Relaxed structures: RhGe on CdTe(110)

The contact is strained to fit the semiconductor's face, in one or more orientations, and the learned potential PET-MAD chose the terminations. DFT then relaxed each cell, with the semiconductor's middle held.

A periodic cell with two interfaces (Cd32Ge36Rh40Te34), relaxed in r2SCAN:
142
Lattice="0 6.5606 0 -13.9172 0 0 0.7952 -0.0448 37.9188" pbc="T T T"
Cd -9.278 0 0
Cd -4.639 0 0
Cd 0 0 0
Te -11.598 1.64 0
Te -6.959 1.64 0
Te -2.32 1.64 0
Cd -11.598 3.28 2.32
Cd -6.959 3.28 2.32
Cd -2.32 3.28 2.32
Te -9.278 4.92 2.32
Te -4.639 4.92 2.32
Te 0 4.92 2.32
Cd -9.278 0 4.639
Cd -4.639 0 4.639
Cd 0 0 4.639
Te -11.598 1.64 4.639
Te -6.959 1.64 4.639
Te -2.32 1.64 4.639
Cd -11.605 3.344 6.896
Cd -2.32 3.346 6.895
Te -9.236 4.874 6.932
Te -4.691 4.872 6.929
Te -0.004 4.946 6.937
Cd -6.964 3.128 7.058
Cd -9.361 0.17 9.027
Cd -4.574 0.167 9.023
Cd -0.008 0.131 9.131
Te -11.647 1.792 9.242
Te -2.289 1.787 9.236
Te -6.966 1.607 9.453
Te -10.315 5.42 11.617
Te -3.643 5.418 11.622
Cd -6.979 5.749 11.716
Te -0.023 5.594 11.894
Cd -12.082 2.292 12.085
Cd -1.891 2.28 12.081
Ge -8.627 2.215 12.779
Ge -5.33 2.21 12.779
Rh -11.961 6.37 13.426
Rh -1.999 6.364 13.437
Rh -8.88 6.479 13.522
Rh -5.08 6.476 13.525
Rh -0.036 3.619 13.577
Rh -6.975 3.737 13.558
Rh -10.295 3.756 13.587
Rh -3.665 3.751 13.59
Ge -0.027 1.226 14.449
Ge -10.543 1.408 14.636
Ge -3.417 1.402 14.644
Ge -6.978 1.158 14.718
Ge -12.203 4.549 15.153
Ge -1.769 4.544 15.172
Ge -8.688 4.631 15.289
Ge -5.269 4.633 15.293
Rh -12.253 0.394 16.202
Rh -1.712 0.387 16.217
Rh -8.783 0.434 16.291
Rh -5.18 0.427 16.299
Rh -10.444 3.147 16.315
Rh -6.978 3.11 16.306
Rh -3.533 3.14 16.321
Rh -0.018 3.062 16.252
Ge -10.505 5.522 17.347
Ge -0.013 5.459 17.304
Ge -3.463 5.517 17.371
Ge -6.988 5.565 17.397
Ge -12.208 2.206 17.939
Ge -1.74 2.21 17.94
Ge -5.247 2.239 18.023
Ge -8.735 2.25 18.011
Rh -10.502 3.705 19.048
Rh -3.463 3.678 19.05
Rh -0.005 3.676 19.019
Rh -12.23 6.406 18.988
Rh -8.755 6.428 19.042
Rh -1.706 6.386 19
Rh -6.999 3.703 19.062
Rh -5.234 6.4 19.054
Ge -10.48 1.328 20.102
Ge -6.991 1.303 20.116
Ge -3.466 1.275 20.082
Ge -0.031 1.324 20.085
Ge -5.233 4.539 20.733
Ge -12.207 4.617 20.72
Ge -8.755 4.624 20.725
Ge -1.739 4.582 20.71
Rh -12.212 0.438 21.747
Rh -5.221 0.372 21.793
Rh -1.76 0.416 21.789
Rh -8.728 0.472 21.82
Rh -7.057 3.125 21.832
Rh -3.462 3.095 21.788
Rh 0.014 3.125 21.791
Rh -10.472 3.162 21.812
Ge -7.005 5.486 22.788
Ge -0.024 5.474 22.78
Ge -10.469 5.569 22.837
Ge -3.465 5.482 22.865
Ge -5.247 2.216 23.337
Ge -12.105 2.178 23.443
Ge -1.749 2.329 23.425
Ge -8.808 2.336 23.532
Rh -12.325 6.359 24.495
Rh -8.621 6.404 24.544
Rh -3.65 3.619 24.567
Rh 0.147 3.643 24.566
Rh -10.642 3.834 24.612
Rh -5.335 6.331 24.568
Rh -1.592 6.358 24.561
Rh -6.785 3.689 24.66
Ge -6.983 1.353 25.382
Ge -0.021 1.367 25.355
Te -3.477 1.128 25.74
Cd -10.481 1.345 25.884
Te -8.722 4.527 26.304
Cd -1.743 4.261 26.441
Te -5.12 4.611 26.458
Te -12.372 4.718 26.487
Te -6.344 1.551 28.549
Te -1.398 1.925 28.645
Te -10.737 1.491 28.746
Cd -13.154 0.088 28.787
Cd -3.801 0.391 28.767
Cd -8.493 6.313 28.77
Cd -6.125 3.153 30.877
Te -3.875 4.953 30.871
Cd -10.822 3.241 30.968
Te -13.125 4.886 30.995
Cd -1.563 3.335 31.066
Te -8.457 4.75 31.08
Te -10.803 1.595 33.28
Te -6.163 1.595 33.28
Te -1.524 1.595 33.28
Cd -13.122 6.516 33.28
Cd -8.483 6.516 33.28
Cd -3.844 6.516 33.28
Cd -10.803 3.235 35.599
Cd -6.163 3.235 35.599
Cd -1.524 3.235 35.599
Te -13.122 4.876 35.599
Te -8.483 4.876 35.599
Te -3.844 4.876 35.599

A periodic cell with two interfaces (Cd26Ge24Rh30Te28), relaxed in r2SCAN:
108
Lattice="0 6.5606 0 -9.2781 0 0 1.5388 0.2492 43.4951" pbc="T T T"
Cd -4.639 0 0
Cd 0 0 0
Te -6.959 1.64 0
Te -2.32 1.64 0
Cd -6.959 3.28 2.32
Cd -2.32 3.28 2.32
Te -4.639 4.92 2.32
Te 0 4.92 2.32
Te -6.959 1.64 4.639
Te -2.32 1.64 4.639
Cd -4.639 6.561 4.639
Cd 0 6.561 4.639
Cd -2.323 3.366 6.894
Cd -6.962 3.257 6.978
Te -4.673 4.947 6.972
Te 0.028 4.947 6.971
Te -2.324 1.619 9.129
Cd -4.694 0.087 9.256
Cd 0.045 0.086 9.255
Te -6.964 1.758 9.4
Cd -2.327 3.431 11.218
Te -4.572 5.05 11.587
Te -0.08 5.05 11.587
Cd -6.966 3.447 11.766
Te -2.329 2.08 13.971
Te -8.616 1.901 14.068
Te -5.32 1.901 14.069
Cd -3.84 5.245 14.415
Cd -0.815 5.245 14.414
Te -6.966 5.073 14.711
Rh -6.967 0.879 15.999
Rh -3.946 0.919 16.105
Rh -0.708 0.918 16.107
Rh -8.6 3.545 16.097
Rh -5.333 3.546 16.098
Rh -2.327 3.601 16.098
Ge -2.328 5.912 17.087
Ge -8.557 5.882 17.168
Ge -5.376 5.884 17.169
Ge -6.967 2.619 17.813
Ge -3.857 2.617 17.866
Ge -0.798 2.616 17.865
Rh -6.969 0.28 18.909
Rh -8.516 4.205 18.95
Rh -5.419 4.206 18.949
Rh -2.325 4.232 18.94
Rh -3.848 0.3 18.963
Rh -0.803 0.302 18.969
Ge -8.515 1.878 20.043
Ge -5.42 1.874 20.039
Ge -2.325 1.895 20.069
Ge -6.97 5.166 20.706
Ge -3.87 5.163 20.722
Ge -0.781 5.168 20.725
Rh -6.974 0.92 21.795
Rh -3.866 0.922 21.819
Rh -0.779 0.924 21.842
Rh -5.427 3.581 21.816
Rh -2.32 3.585 21.831
Rh 0.765 3.582 21.824
Ge -5.42 5.903 22.933
Ge 0.764 5.891 22.948
Ge -2.326 5.893 22.953
Ge -6.973 2.611 23.589
Ge -3.869 2.619 23.594
Ge -0.779 2.626 23.632
Rh -6.979 0.282 24.669
Rh -3.862 0.283 24.676
Rh -0.78 0.304 24.705
Rh -5.424 4.202 24.697
Rh -2.346 4.192 24.718
Rh 0.787 4.191 24.714
Ge -5.421 1.912 25.747
Ge -2.342 1.861 25.885
Ge 0.78 1.861 25.883
Ge -0.781 5.208 26.527
Ge -6.954 5.173 26.562
Ge -3.886 5.171 26.563
Rh -6.861 0.898 27.467
Rh -3.981 0.897 27.47
Rh -5.421 3.557 27.525
Rh -0.78 0.884 27.557
Rh -2.262 3.615 27.562
Rh 0.702 3.616 27.561
Cd -2.48 5.947 29.192
Cd 0.92 5.946 29.192
Te -5.422 1.751 29.475
Te -0.779 2.634 29.489
Cd -5.42 3.554 31.763
Te -7.731 5.212 31.896
Te -3.107 5.211 31.895
Cd -0.78 3.658 32.241
Cd -7.669 0.273 34.22
Cd -3.169 0.272 34.22
Te -5.419 1.968 34.167
Te -0.78 1.814 34.313
Cd -5.419 3.53 36.54
Te -7.729 5.177 36.534
Te -3.109 5.177 36.534
Cd -0.78 3.555 36.561
Cd -7.739 0.249 38.856
Cd -3.1 0.249 38.856
Te -5.42 1.889 38.856
Te -0.781 1.889 38.856
Cd -5.42 3.529 41.176
Cd -0.781 3.529 41.176
Te -7.739 5.17 41.176
Te -3.1 5.17 41.176
